Relaxed surfaces of Al2O9Be6 (P-31m)

Miller indices refer to the conventional cell with roughly a = 4.7 Å, c = 13.2 Å. A slab's termination, or an adsorbate's site, needn't be the most stable one. Unless it was free, the lattice is the bulk crystal's, which may come from another functional.

A (10-10) slab (12 Al, 36 Be and 54 O atoms), relaxed in r2SCAN:
102
Lattice="4.7163 0 0 0 13.2312 0 0 0 24.9372" pbc="T T F"
O 1.41 0.998 6.819
O 3.306 12.234 6.819
Al 0 0 7.052
O 3.033 3.126 7.088
O 1.684 10.105 7.088
Be 1.642 2.493 7.216
Be 3.074 10.739 7.216
Be 2.911 4.622 7.308
O 1.625 5.427 7.261
O 3.091 7.804 7.261
Be 1.805 8.609 7.308
Al 2.358 0 8.187
O 3.888 1 8.298
O 0.829 12.231 8.298
Be 3.895 2.644 8.361
O 0.729 3.139 8.36
Be 0.685 4.833 8.376
Al 2.358 6.616 8.442
Be 4.031 8.398 8.376
O 3.987 10.092 8.36
Be 0.822 10.587 8.361
O 3.825 5.297 8.453
O 0.891 7.934 8.453
Al 0 0 9.716
O 1.566 0.991 9.657
O 1.609 5.329 9.743
O 3.108 7.902 9.743
O 3.15 12.24 9.657
Be 1.558 2.63 9.753
O 3.134 3.135 9.782
O 1.582 10.096 9.782
Be 3.158 10.601 9.753
Be 3.162 4.79 9.87
Be 1.554 8.441 9.87
Al 2.358 0 11.064
O 3.929 0.99 11.083
Be 3.919 2.626 11.115
O 0.779 3.137 11.094
Be 0.815 4.791 11.058
Be 3.901 8.44 11.058
O 3.938 10.094 11.094
Be 0.797 10.605 11.115
O 0.787 12.241 11.083
O 3.971 5.344 11.207
O 0.745 7.887 11.207
Al 0 0 12.469
O 1.572 0.991 12.469
Be 1.557 2.623 12.469
O 3.114 3.147 12.469
Be 3.062 4.801 12.469
O 1.472 5.34 12.469
Al 0 6.616 12.469
O 3.245 7.892 12.469
Be 1.655 8.43 12.469
O 1.603 10.084 12.469
Be 3.159 10.608 12.469
O 3.145 12.24 12.469
O 3.971 5.344 13.731
O 0.745 7.887 13.731
Be 3.919 2.626 13.823
O 0.779 3.137 13.843
O 3.938 10.094 13.843
Be 0.797 10.605 13.823
Al 2.358 0 13.873
O 3.929 0.99 13.854
Be 0.815 4.791 13.879
Be 3.901 8.44 13.879
O 0.787 12.241 13.854
Be 3.162 4.79 15.067
Be 1.554 8.441 15.067
Al 0 0 15.221
Be 1.558 2.63 15.185
O 3.134 3.135 15.155
O 1.609 5.329 15.194
O 3.108 7.902 15.194
O 1.582 10.096 15.155
Be 3.158 10.601 15.185
O 1.566 0.991 15.28
O 3.15 12.24 15.28
O 3.825 5.297 16.485
Al 2.358 6.616 16.495
O 0.891 7.934 16.485
O 3.888 1 16.639
Be 3.895 2.644 16.576
O 0.729 3.139 16.577
Be 0.685 4.833 16.561
Be 4.031 8.398 16.561
O 3.987 10.092 16.577
Be 0.822 10.587 16.576
O 0.829 12.231 16.639
Al 2.358 0 16.75
Be 2.911 4.622 17.629
Be 1.805 8.609 17.629
Be 1.642 2.493 17.722
O 1.625 5.427 17.676
O 3.091 7.804 17.676
Be 3.074 10.739 17.722
O 3.033 3.126 17.85
O 1.684 10.105 17.85
Al 0 0 17.885
O 1.41 0.998 18.118
O 3.306 12.234 18.118

A (11-20) slab (20 Al, 60 Be and 90 O atoms), relaxed in r2SCAN:
170
Lattice="8.1689 0 0 0 13.2312 0 0 0 26.6416" pbc="T T F"
O 0 3.177 6.938
O 2.691 3.282 7.032
O 5.478 3.282 7.032
Be 1.38 2.496 7.202
Be 6.789 2.496 7.202
O 1.365 0.941 7.549
O 6.803 0.941 7.549
Be 4.084 2.651 7.516
Be 0 4.576 7.488
Be 2.707 4.76 7.474
Be 5.462 4.76 7.474
O 4.084 1.013 7.62
O 4.084 5.283 7.922
O 1.258 5.399 7.99
O 6.911 5.399 7.99
Al 0 0.214 8.422
Al 2.729 0.222 8.429
Al 5.44 0.222 8.429
Al 0 6.67 8.917
O 1.357 12.247 9.106
O 4.084 12.236 9.093
O 6.812 12.247 9.106
Be 4.084 4.756 9.444
O 1.232 7.904 9.423
O 6.937 7.904 9.423
O 4.084 3.144 9.459
O 1.373 3.229 9.577
O 6.796 3.229 9.577
Be 1.437 4.797 9.604
Be 6.731 4.797 9.604
O 4.084 7.8 9.581
Be 4.084 10.738 9.577
Be 1.36 10.766 9.606
Be 6.808 10.766 9.606
Be 2.664 8.326 9.999
Be 5.505 8.326 9.999
O 0 1.005 10.089
O 2.719 0.996 10.103
O 5.45 0.996 10.103
O 2.715 10.131 10.056
O 5.454 10.131 10.056
Be 0 2.712 10.18
Be 2.724 2.696 10.183
Be 5.445 2.696 10.183
O 0 5.371 10.227
O 0 10.176 10.151
O 2.801 5.353 10.331
O 5.368 5.353 10.331
Be 0 8.475 10.259
Al 4.084 0.045 10.893
Al 1.36 0.056 10.897
Al 6.809 0.056 10.897
Al 4.084 6.643 10.992
O 2.79 7.921 11.718
O 5.379 7.921 11.718
Be 2.732 10.595 11.747
Be 5.437 10.595 11.747
O 2.723 12.241 11.654
O 5.446 12.241 11.654
O 0 12.258 11.674
O 0 3.134 11.824
O 2.719 3.148 11.837
O 5.45 3.148 11.837
Be 0 4.767 11.765
O 0 7.915 11.846
Be 0 10.622 11.786
Be 2.674 4.808 11.857
Be 5.494 4.808 11.857
O 1.363 0.989 12.531
O 4.084 0.984 12.523
O 6.805 0.989 12.531
O 4.084 5.348 12.506
Be 1.434 8.414 12.46
Be 6.735 8.414 12.46
O 1.379 10.106 12.471
O 4.084 10.114 12.496
O 6.79 10.106 12.471
Be 1.365 2.642 12.558
Be 4.084 2.641 12.551
Be 6.804 2.642 12.558
O 1.28 5.34 12.625
O 6.889 5.34 12.625
Be 4.084 8.436 12.573
Al 0 0 13.321
Al 2.724 0 13.321
Al 5.445 0 13.321
Al 0 6.616 13.321
O 1.28 7.891 14.017
O 6.889 7.891 14.017
O 4.084 3.117 14.145
Be 4.084 4.795 14.069
O 4.084 7.883 14.135
Be 1.365 10.589 14.083
Be 4.084 10.59 14.09
Be 6.804 10.589 14.083
O 1.363 12.242 14.11
O 4.084 12.247 14.118
O 6.805 12.242 14.11
O 1.379 3.125 14.17
O 6.79 3.125 14.17
Be 1.434 4.817 14.181
Be 6.735 4.817 14.181
O 0 5.316 14.796
Be 2.674 8.423 14.784
Be 5.494 8.423 14.784
O 0 10.097 14.817
O 2.719 10.083 14.805
O 5.45 10.083 14.805
Be 0 2.609 14.856
Be 2.732 2.636 14.894
Be 5.437 2.636 14.894
O 2.79 5.31 14.924
O 5.379 5.31 14.924
Be 0 8.464 14.876
O 0 0.973 14.968
O 2.723 0.99 14.987
O 5.446 0.99 14.987
Al 4.084 6.588 15.649
Al 1.36 13.175 15.745
Al 4.084 13.186 15.748
Al 6.809 13.175 15.745
O 2.801 7.878 16.31
O 5.368 7.878 16.31
Be 0 4.757 16.383
O 0 7.861 16.414
O 0 3.056 16.491
Be 0 10.519 16.461
Be 2.724 10.535 16.459
Be 5.445 10.535 16.459
O 2.719 12.235 16.538
O 5.45 12.235 16.538
O 2.715 3.1 16.585
O 5.454 3.1 16.585
Be 2.664 4.905 16.643
Be 5.505 4.905 16.643
O 0 12.226 16.553
Be 1.36 2.465 17.035
Be 6.808 2.465 17.035
Be 1.437 8.434 17.037
Be 6.731 8.434 17.037
Be 4.084 2.493 17.064
O 4.084 5.431 17.06
O 1.373 10.002 17.064
O 6.796 10.002 17.064
O 1.232 5.328 17.218
O 6.937 5.328 17.218
Be 4.084 8.475 17.198
O 4.084 10.087 17.182
O 1.357 0.985 17.535
O 4.084 0.996 17.549
O 6.812 0.985 17.535
Al 0 6.561 17.725
Al 0 13.017 18.219
Al 2.729 13.009 18.213
Al 5.44 13.009 18.213
O 1.258 7.832 18.651
O 6.911 7.832 18.651
O 4.084 7.948 18.72
O 4.084 12.218 19.022
Be 4.084 10.58 19.126
O 1.365 12.29 19.093
O 6.803 12.29 19.093
Be 2.707 8.471 19.168
Be 5.462 8.471 19.168
Be 0 8.655 19.153
Be 1.38 10.735 19.44
Be 6.789 10.735 19.44
O 2.691 9.95 19.61
O 5.478 9.95 19.61
O 0 10.055 19.703

A (2-1-12) slab (20 Al, 60 Be and 90 O atoms), relaxed in r2SCAN:
170
Lattice="8.1689 0 0 0 14.0466 0 0 0 25.0095" pbc="T T F"
O 1.364 7.121 7.11
O 6.805 7.121 7.11
O 4.084 6.952 7.199
O 1.36 13.603 7.307
O 4.084 13.632 7.345
O 6.809 13.603 7.307
Be 1.364 1.115 7.432
Be 6.805 1.115 7.432
O 0 1.863 7.41
Be 4.084 1.158 7.503
O 2.702 1.898 7.484
O 5.467 1.898 7.484
Be 0 6.938 7.644
Be 2.665 7.525 7.571
Be 5.504 7.525 7.571
Al 0 12.618 7.914
Al 2.72 12.642 7.925
Al 5.449 12.642 7.925
Be 1.337 9.716 8.148
Be 6.832 9.716 8.148
Be 4.084 9.776 8.178
O 1.374 11.308 8.178
O 4.084 11.326 8.195
O 6.794 11.308 8.178
Be 2.667 3.213 8.257
Be 5.502 3.213 8.257
Be 0 3.024 8.364
O 4.084 3.937 8.388
Al 4.084 5.689 8.401
O 2.745 9.027 8.403
O 5.424 9.027 8.403
O 0 9.111 8.542
O 1.302 3.59 9.087
O 6.866 3.59 9.087
O 0 6.19 9.352
O 2.82 6.32 9.455
O 5.349 6.32 9.455
O 0 12.868 9.75
O 2.719 12.863 9.765
O 5.45 12.863 9.765
O 4.084 1.057 9.92
O 1.374 1.09 9.983
O 6.795 1.09 9.983
Be 1.407 6.609 10.098
Be 6.762 6.609 10.098
Be 0 8.906 10.133
Be 2.721 8.881 10.157
Be 5.447 8.881 10.157
Al 1.355 11.699 10.218
Al 4.084 11.699 10.214
Al 6.813 11.699 10.218
Al 0 4.639 10.328
Be 0 0.399 10.395
Be 2.701 0.364 10.39
Be 5.468 0.364 10.39
Be 1.425 2.581 10.44
Be 6.744 2.581 10.44
Be 4.084 6.608 10.412
Be 4.084 2.359 10.642
O 2.722 10.477 10.605
O 5.447 10.477 10.605
O 1.364 8.181 10.681
O 6.804 8.181 10.681
O 0 10.499 10.656
O 4.084 8.214 10.758
O 0 2.979 11.212
O 2.807 2.913 11.363
O 5.362 2.913 11.363
O 1.269 5.57 11.467
O 6.9 5.57 11.467
O 4.084 5.526 11.638
O 0 0.307 12.086
O 2.709 0.305 12.112
O 5.46 0.305 12.112
O 1.368 12.08 12.075
O 4.084 12.066 12.053
O 6.801 12.08 12.075
Be 2.621 5.852 12.346
Be 5.548 5.852 12.346
Be 1.35 8.13 12.359
Be 4.084 8.148 12.404
Be 6.819 8.13 12.359
Be 0 1.895 12.539
Al 4.084 3.856 12.505
Be 0 5.818 12.471
Al 0 10.88 12.505
Al 2.718 10.88 12.505
Al 5.45 10.88 12.505
Be 4.084 13.611 12.606
Be 2.621 1.86 12.664
Be 5.548 1.86 12.664
Be 1.35 13.629 12.65
Be 6.819 13.629 12.65
O 0 7.405 12.924
O 2.709 7.408 12.898
O 5.46 7.408 12.898
O 1.368 9.68 12.935
O 6.801 9.68 12.935
O 4.084 9.693 12.956
O 4.084 2.186 13.371
O 1.269 2.143 13.542
O 6.9 2.143 13.542
O 2.807 4.8 13.647
O 5.362 4.8 13.647
O 0 4.733 13.797
O 4.084 13.545 14.251
O 1.364 13.578 14.329
O 6.804 13.578 14.329
Be 4.084 5.354 14.368
O 0 11.26 14.354
O 2.722 11.282 14.404
O 5.447 11.282 14.404
Be 4.084 1.105 14.598
Be 1.425 5.131 14.569
Be 6.744 5.131 14.569
Be 0 7.314 14.615
Be 2.701 7.349 14.62
Be 5.468 7.349 14.62
Al 0 3.074 14.681
Al 1.355 10.06 14.791
Al 4.084 10.06 14.796
Al 6.813 10.06 14.791
Be 1.407 1.103 14.911
Be 6.762 1.103 14.911
Be 0 12.853 14.877
Be 2.721 12.878 14.853
Be 5.447 12.878 14.853
O 1.374 6.623 15.026
O 6.795 6.623 15.026
O 4.084 6.656 15.089
O 2.719 8.896 15.244
O 5.45 8.896 15.244
O 0 8.891 15.26
O 2.82 1.392 15.554
O 5.349 1.392 15.554
O 0 1.522 15.657
O 1.302 4.122 15.923
O 6.866 4.122 15.923
O 0 12.648 16.467
Al 4.084 2.023 16.608
O 4.084 3.775 16.622
Be 0 4.689 16.645
O 2.745 12.732 16.606
O 5.424 12.732 16.606
Be 2.667 4.499 16.752
Be 5.502 4.499 16.752
O 4.084 10.433 16.814
O 1.374 10.451 16.831
O 6.794 10.451 16.831
Be 4.084 11.983 16.832
Be 1.337 12.043 16.862
Be 6.832 12.043 16.862
Al 0 9.141 17.095
Al 2.72 9.117 17.084
Al 5.449 9.117 17.084
Be 2.665 0.188 17.439
Be 5.504 0.188 17.439
Be 0 0.775 17.365
O 2.702 5.814 17.525
O 5.467 5.814 17.525
Be 4.084 6.554 17.506
O 0 5.849 17.6
Be 1.364 6.597 17.578
Be 6.805 6.597 17.578
O 4.084 8.127 17.665
O 1.36 8.156 17.703
O 6.809 8.156 17.703
O 4.084 0.76 17.811
O 1.364 0.591 17.899
O 6.805 0.591 17.899

A (2-1-11) slab (20 Al, 60 Be and 90 O atoms), relaxed in r2SCAN with the first 72 atoms held:
170
Lattice="8.1689 0 0 4.0844 13.4397 0 0 0 27.3152" pbc="T T F"
O 2.706 8.808 11.276
O 5.463 8.808 11.276
O 8.169 8.803 11.304
Al 4.084 5.272 11.454
O 2.706 1.735 11.632
O 5.463 1.735 11.632
O 8.169 1.74 11.603
Be 8.169 3.363 11.838
Be 2.66 3.344 11.945
Be 5.509 3.344 11.945
O 5.444 12.91 12.018
O 8.169 12.911 12.015
O 10.894 12.91 12.018
Be 1.357 1.077 12.306
Be 4.084 1.078 12.298
Be 6.812 1.077 12.306
O 2.804 6.382 12.402
O 5.365 6.382 12.402
O 8.169 6.357 12.541
Al 4.084 11.785 12.614
Al 6.807 11.785 12.614
Al 9.53 11.785 12.614
O 4.084 3.773 12.688
O 1.28 3.748 12.827
O 6.889 3.748 12.827
Be 5.442 9.052 12.923
Be 8.169 9.051 12.931
Be 10.896 9.052 12.923
O 5.444 10.659 13.211
O 8.169 10.658 13.214
O 10.894 10.659 13.211
Be 6.745 6.785 13.284
Be 9.593 6.785 13.284
Be 4.084 6.766 13.39
O 4.084 8.389 13.626
O 6.791 8.394 13.597
O 9.547 8.394 13.597
Al 8.169 4.858 13.775
O 4.084 1.327 13.925
O 1.378 1.321 13.953
O 6.791 1.321 13.953
Be 4.084 2.949 14.16
Be 1.424 2.93 14.267
Be 6.745 2.93 14.267
O 4.084 12.497 14.336
O 6.809 12.497 14.339
O 9.528 12.497 14.339
Be 2.727 0.663 14.627
Be 5.442 0.663 14.627
Be 8.169 0.665 14.62
O 6.889 5.968 14.724
O 9.449 5.968 14.724
O 4.084 5.943 14.862
Al 5.446 11.371 14.936
Al 8.169 11.371 14.936
Al 10.892 11.371 14.936
O 8.169 3.359 15.01
O 2.804 3.334 15.148
O 5.365 3.334 15.148
Be 6.812 8.639 15.245
Be 9.526 8.639 15.245
Be 4.084 8.637 15.252
O 4.084 10.245 15.536
O 6.809 10.245 15.533
O 9.528 10.245 15.533
Be 2.66 6.372 15.605
Be 5.509 6.372 15.605
Be 8.169 6.353 15.712
O 2.706 7.981 15.919
O 5.463 7.981 15.919
O 8.169 7.975 15.947
Al 4.084 4.444 16.097
O 8.169 2.526 6.78
O 2.698 2.617 6.917
O 5.471 2.617 6.917
Be 1.383 1.822 6.958
Be 6.786 1.822 6.958
O 1.365 0.24 7.063
O 6.804 0.24 7.063
O 4.084 0.296 7.16
Be 4.084 1.925 7.336
Be 8.169 3.799 7.561
Be 2.714 3.993 7.597
Be 5.455 3.993 7.597
Al 4.084 12.83 7.818
Al 6.808 12.843 7.834
Al 9.53 12.843 7.834
O 8.169 7.129 8.028
O 4.084 4.468 8.122
O 6.898 4.532 8.195
O 9.44 4.532 8.195
O 5.459 11.545 8.288
O 8.169 11.532 8.286
O 10.879 11.545 8.288
Be 8.169 10.026 8.52
Be 5.404 10.02 8.557
Be 10.934 10.02 8.557
Be 7.008 7.709 8.839
Be 9.33 7.709 8.839
O 6.801 9.279 8.862
O 9.537 9.279 8.862
O 4.084 9.362 8.923
Al 8.169 5.628 9.153
O 4.084 2.109 9.288
O 1.37 2.171 9.415
O 6.799 2.171 9.415
Be 4.084 3.71 9.56
O 4.084 13.33 9.589
O 6.801 13.318 9.615
O 9.536 13.318 9.615
Be 1.44 3.708 9.719
Be 6.728 3.708 9.719
Be 2.72 1.562 9.963
Be 5.449 1.562 9.963
Be 8.169 1.574 9.956
O 6.879 6.83 10.11
O 9.459 6.83 10.11
O 4.084 6.687 10.298
Al 5.435 12.271 10.251
Al 8.169 12.28 10.253
Al 10.902 12.271 10.251
O 8.169 4.228 10.39
O 2.797 4.144 10.52
O 5.372 4.144 10.52
Be 4.084 9.404 10.593
Be 6.798 9.474 10.735
Be 9.54 9.474 10.735
O 4.084 11.103 10.82
O 6.813 11.09 10.805
O 9.525 11.09 10.805
Be 2.74 7.148 10.962
Be 5.429 7.148 10.962
Be 8.169 7.118 11.144
O 8.169 0.796 16.223
O 2.721 0.819 16.297
O 5.448 0.819 16.297
Be 8.169 2.492 16.437
Be 1.366 0.156 16.688
Be 4.084 0.164 16.695
Be 6.802 0.156 16.688
Be 2.661 2.632 16.734
Be 5.508 2.632 16.734
O 5.443 12.046 16.82
O 8.169 12.047 16.826
O 10.894 12.046 16.82
O 2.827 5.568 17.015
O 5.342 5.568 17.015
O 8.169 5.529 17.068
O 1.23 2.838 17.344
O 6.939 2.838 17.344
O 4.084 3.024 17.27
Al 4.084 10.721 17.332
Al 6.815 10.715 17.33
Al 9.523 10.715 17.33
Be 4.084 6.238 17.708
Be 8.169 8.151 17.784
Be 6.701 5.965 17.945
Be 9.636 5.965 17.945
Be 2.698 8.245 17.959
Be 5.471 8.245 17.959
O 8.169 9.84 17.991
O 5.45 9.884 18.036
O 10.887 9.884 18.036
Al 8.169 4.002 18.077
O 6.8 7.504 18.251
O 9.538 7.504 18.251
O 4.084 7.594 18.315
O 6.933 4.942 19.203
O 9.404 4.942 19.203
Be 8.169 5.432 19.797
